Trigonal Ca4P2ClI from first principles

Ca4P2ClI was modelled from Ca4N2ClI (R-3m; itself a constructed crystal) by replacing N by P.

r2SCAN: meta-GGA DFT (our DFT code), gave the structure
HSE06: hybrid DFT (our DFT code), relaxed for itself
PBEsol: plane-wave DFT (our DFT code), relaxed for itself
r2SCANh+SOC: hybrid DFT (our DFT code), relaxed for itself

Computing times, on virtual CPUs of a shared AMD EPYC server
Method | k-points | One run
r2SCAN (our DFT code) | 7×7×7 | 60 s on 1 CPU
PBEsol (our DFT code) | 7×7×7 | 35 s on 1 CPU
r2SCAN+D3(BJ)-ATM (our DFT code) | 7×7×7 | 36 s on 1 CPU
mBEEF (VASP) | 7×7×7 | not given
HSE06 (our DFT code) | 4×4×4 | 44 s on 2 CPUs
r2SCANh+SOC (our DFT code) | 4×4×4 | 2.4 min on 8 CPUs
One run is the wall time to compute the 8-atom cell from scratch, at fixed geometry with those k-points, plus any analysis of its bands, orbitals and charges, which differs between methods. Semilocal runs correct the energies, forces and stresses of HSE06 (our DFT code) and r2SCANh+SOC (our DFT code) for a coarse k-mesh, and a single run's time leaves them out.

The formation energy's elemental references include the I2 molecule and orthorhombic P. r2SCANh is a global hybrid on r2SCAN. The HSE06 k-mesh is coarse, which can put its gap about 0.05 eV off.

data_Ca4P2ClI
_symmetry_space_group_name_H-M 'R-3m'
_symmetry_Int_Tables_number 166
_cell_length_a 4.243
_cell_length_b 4.243
_cell_length_c 42.445
_cell_angle_alpha 90
_cell_angle_beta 90
_cell_angle_gamma 120
loop_
_atom_site_label
_atom_site_fract_x
_atom_site_fract_y
_atom_site_fract_z
P1 0 0 0.2451
Cl1 0 0 0.5
Ca1 0 0 0.1218
Ca2 0 0 0.388
I1 0 0 0

Property | r2SCAN | HSE06 | PBEsol | r2SCANh+SOC
Band gap (eV) | 1.92 | 2.42 | 1.42 | 2.43
Formation energy (eV/atom) | −1.815 | −1.685 | −1.616 | n/a
Volume per atom (Å³) | 27.58 | 27.80 | 26.54 | 27.60
Mean static permittivity | 12.4 | n/a | 13.5 | n/a
Bulk modulus (GPa) | n/a | 36 | 38 | n/a
Harmonic-mean electron mass (m_e) | 0.481 | 0.461 | 0.445 | n/a
Harmonic-mean hole mass (m_e) | 0.77 | 0.71 | 0.66 | n/a
Mean electronic permittivity | 5.16 | n/a | 6.00 | n/a
Shear modulus (GPa) | n/a | 22 | 23 | n/a

In r2SCAN the gap is indirect; the valence edge is mainly P p; the conduction edge is mainly Ca d.

At 0 K, r2SCAN finds no imaginary vibration at the zone centre.